Relaxed structures from a DFT study of CH3CHCH adsorbed on Al-terminated θ-CuAl2(001)

They can include metastable forms and reference structures, such as a clean host or a free molecule. Learned potentials proposed many of the starting structures, and made any amorphous part.

A slab (Al64C3Cu24H5), relaxed in rev-vdW-DF2 with the first 48 atoms held:
96
Lattice="12.0884 0 0 0 12.0884 0 0 0 25" pbc="T T F"
Al 3.979 0.957 6
Al 10.023 0.957 6
Al 0.957 2.065 6
Al 7.001 2.065 6
Al 5.088 3.979 6
Al 11.132 3.979 6
Al 2.065 5.088 6
Al 8.11 5.088 6
Al 3.979 7.001 6
Al 10.023 7.001 6
Al 0.957 8.11 6
Al 7.001 8.11 6
Al 5.088 10.023 6
Al 11.132 10.023 6
Al 2.065 11.132 6
Al 8.11 11.132 6
Cu 0 0 7.218
Cu 6.044 0 7.218
Cu 3.022 3.022 7.218
Cu 9.066 3.022 7.218
Cu 0 6.044 7.218
Cu 6.044 6.044 7.218
Cu 3.022 9.066 7.218
Cu 9.066 9.066 7.218
Al 2.065 0.957 8.435
Al 8.11 0.957 8.435
Al 5.088 2.065 8.435
Al 11.132 2.065 8.435
Al 0.957 3.979 8.435
Al 7.001 3.979 8.435
Al 3.979 5.088 8.435
Al 10.023 5.088 8.435
Al 2.065 7.001 8.435
Al 8.11 7.001 8.435
Al 5.088 8.11 8.435
Al 11.132 8.11 8.435
Al 0.957 10.023 8.435
Al 7.001 10.023 8.435
Al 3.979 11.132 8.435
Al 10.023 11.132 8.435
Cu 0 0 9.653
Cu 6.044 0 9.653
Cu 3.022 3.022 9.653
Cu 9.066 3.022 9.653
Cu 0 6.044 9.653
Cu 6.044 6.044 9.653
Cu 3.022 9.066 9.653
Cu 9.066 9.066 9.653
Al 3.978 0.93 10.815
Al 9.99 0.925 10.842
Al 7.024 2.049 10.821
Al 0.959 2.08 10.821
Al 5.122 3.957 10.815
Al 11.145 3.981 10.821
Al 2.088 5.11 10.801
Al 8.116 5.097 10.817
Al 3.989 7.011 10.848
Al 9.996 7.001 10.815
Al 0.933 8.143 10.817
Al 6.993 8.131 10.812
Al 5.109 10.014 10.809
Al 11.115 10.044 10.818
Al 2.076 11.139 10.816
Al 8.093 11.116 10.928
Cu 0 0.026 12.129
Cu 3.046 3.006 12.119
Cu 9.091 3.02 12.131
Cu 6.036 6.044 12.127
Cu 12.071 6.07 12.12
Cu 3.021 9.056 12.126
Cu 9.044 9.085 12.117
Cu 6.061 12.07 12.115
Al 2.149 0.886 13.087
Al 5.14 2.081 13.094
Al 11.253 2.187 13.056
Al 1.006 4.03 13.13
Al 6.991 3.958 13.111
Al 3.942 5.106 13.095
Al 9.953 5.169 13.087
Al 2.088 6.96 13.093
Al 8.087 7.027 13.135
Al 5.215 8.238 13.069
Al 11.141 8.164 13.099
Al 0.934 10.013 13.108
Al 4.007 11.107 13.134
Al 8.045 1.064 13.218
Al 10.122 11.08 13.199
Al 7.062 10.09 13.455
C 8.91 11.923 14.545
C 7.897 10.914 15.107
H 9.469 0.4 15.32
H 6.298 0.231 15.605
H 8.421 10.076 15.612
C 6.907 11.535 16.092
H 6.214 10.786 16.51
H 7.43 12.018 16.938

A slab (Al64C3Cu24H5), relaxed in rev-vdW-DF2 with the first 48 atoms held:
96
Lattice="12.0884 0 0 0 12.0884 0 0 0 25" pbc="T T F"
Al 3.979 0.957 6
Al 10.023 0.957 6
Al 0.957 2.065 6
Al 7.001 2.065 6
Al 5.088 3.979 6
Al 11.132 3.979 6
Al 2.065 5.088 6
Al 8.11 5.088 6
Al 3.979 7.001 6
Al 10.023 7.001 6
Al 0.957 8.11 6
Al 7.001 8.11 6
Al 5.088 10.023 6
Al 11.132 10.023 6
Al 2.065 11.132 6
Al 8.11 11.132 6
Cu 0 0 7.218
Cu 6.044 0 7.218
Cu 3.022 3.022 7.218
Cu 9.066 3.022 7.218
Cu 0 6.044 7.218
Cu 6.044 6.044 7.218
Cu 3.022 9.066 7.218
Cu 9.066 9.066 7.218
Al 2.065 0.957 8.435
Al 8.11 0.957 8.435
Al 5.088 2.065 8.435
Al 11.132 2.065 8.435
Al 0.957 3.979 8.435
Al 7.001 3.979 8.435
Al 3.979 5.088 8.435
Al 10.023 5.088 8.435
Al 2.065 7.001 8.435
Al 8.11 7.001 8.435
Al 5.088 8.11 8.435
Al 11.132 8.11 8.435
Al 0.957 10.023 8.435
Al 7.001 10.023 8.435
Al 3.979 11.132 8.435
Al 10.023 11.132 8.435
Cu 0 0 9.653
Cu 6.044 0 9.653
Cu 3.022 3.022 9.653
Cu 9.066 3.022 9.653
Cu 0 6.044 9.653
Cu 6.044 6.044 9.653
Cu 3.022 9.066 9.653
Cu 9.066 9.066 9.653
Al 10.006 0.933 10.79
Al 0.944 2.099 10.817
Al 6.995 2.09 10.786
Al 5.11 3.991 10.796
Al 11.118 4 10.822
Al 2.062 5.093 10.822
Al 3.964 6.973 10.803
Al 0.937 8.12 10.82
Al 7.025 8.096 10.824
Al 5.115 10.011 10.806
Al 11.134 10.025 10.823
Al 8.111 11.144 10.802
Al 2.09 11.16 10.803
Al 3.991 0.979 10.877
Al 8.095 5.072 10.891
Al 9.971 6.964 10.868
Cu 12.082 0.02 12.114
Cu 6.025 0.062 12.144
Cu 9.074 2.981 12.06
Cu 6.081 6.056 12.132
Cu 3.015 9.062 12.107
Cu 9.057 9.065 12.138
Cu 3.064 3.027 12.152
Cu 12.032 6.055 12.161
Al 2.09 0.928 13.104
Al 8.112 0.972 13.131
Al 11.152 2.096 13.086
Al 5.375 2.372 13.067
Al 0.939 3.954 13.113
Al 3.987 5.119 13.123
Al 2.098 6.955 13.098
Al 5.057 8.153 13.078
Al 11.209 8.227 13.066
Al 0.973 10.055 13.124
Al 6.945 10.086 13.095
Al 3.934 11.152 13.104
Al 9.978 11.194 13.104
Al 10.095 4.939 13.26
Al 7.31 4.219 13.47
Al 7.709 7.451 13.469
C 8.671 5.13 14.672
C 8.282 6.532 15.163
H 10.289 7.376 15.403
H 8.966 4.453 15.506
H 7.36 6.472 15.778
C 9.36 7.228 15.991
H 9.039 8.219 16.351
H 9.648 6.621 16.869

A slab (Al64C3Cu24H5), relaxed in rev-vdW-DF2 with the first 48 atoms held:
96
Lattice="12.0884 0 0 0 12.0884 0 0 0 25" pbc="T T F"
Al 3.979 0.957 6
Al 10.023 0.957 6
Al 0.957 2.065 6
Al 7.001 2.065 6
Al 5.088 3.979 6
Al 11.132 3.979 6
Al 2.065 5.088 6
Al 8.11 5.088 6
Al 3.979 7.001 6
Al 10.023 7.001 6
Al 0.957 8.11 6
Al 7.001 8.11 6
Al 5.088 10.023 6
Al 11.132 10.023 6
Al 2.065 11.132 6
Al 8.11 11.132 6
Cu 0 0 7.218
Cu 6.044 0 7.218
Cu 3.022 3.022 7.218
Cu 9.066 3.022 7.218
Cu 0 6.044 7.218
Cu 6.044 6.044 7.218
Cu 3.022 9.066 7.218
Cu 9.066 9.066 7.218
Al 2.065 0.957 8.435
Al 8.11 0.957 8.435
Al 5.088 2.065 8.435
Al 11.132 2.065 8.435
Al 0.957 3.979 8.435
Al 7.001 3.979 8.435
Al 3.979 5.088 8.435
Al 10.023 5.088 8.435
Al 2.065 7.001 8.435
Al 8.11 7.001 8.435
Al 5.088 8.11 8.435
Al 11.132 8.11 8.435
Al 0.957 10.023 8.435
Al 7.001 10.023 8.435
Al 3.979 11.132 8.435
Al 10.023 11.132 8.435
Cu 0 0 9.653
Cu 6.044 0 9.653
Cu 3.022 3.022 9.653
Cu 9.066 3.022 9.653
Cu 0 6.044 9.653
Cu 6.044 6.044 9.653
Cu 3.022 9.066 9.653
Cu 9.066 9.066 9.653
Al 3.988 0.98 10.82
Al 9.999 0.952 10.784
Al 0.942 2.067 10.801
Al 11.155 3.962 10.79
Al 2.064 5.091 10.825
Al 8.092 5.079 10.817
Al 3.971 6.981 10.827
Al 9.99 6.991 10.817
Al 0.927 8.135 10.803
Al 6.997 8.108 10.823
Al 5.117 10.009 10.803
Al 2.074 11.158 10.807
Al 8.098 11.156 10.795
Al 7.015 2.054 10.891
Al 5.121 3.928 10.87
Al 11.109 10.036 10.877
Cu 6.033 0.04 12.131
Cu 3.014 3.015 12.132
Cu 9.109 3.029 12.059
Cu 12.067 6.038 12.114
Cu 3.027 9.06 12.109
Cu 12.026 12.067 12.144
Cu 6.031 5.993 12.164
Cu 9.063 9.111 12.152
Al 2.001 0.903 13.094
Al 11.11 2.061 13.133
Al 0.886 3.93 13.101
Al 9.991 5.109 13.087
Al 3.862 5.16 13.079
Al 2.032 7.017 13.122
Al 8.137 6.987 13.113
Al 11.16 8.133 13.106
Al 5.142 8.155 13.094
Al 0.935 9.977 13.106
Al 6.976 10.041 13.124
Al 3.934 11.107 13.077
Al 9.716 11.424 13.066
Al 7.156 4.061 13.247
Al 7.862 1.271 13.481
Al 4.636 1.677 13.455
C 6.948 2.657 14.663
C 5.544 2.271 15.144
H 7.622 2.941 15.503
H 4.99 3.158 15.515
H 6.034 0.272 15.887
C 5.57 1.208 16.246
H 4.56 0.962 16.611
H 6.168 1.553 17.109
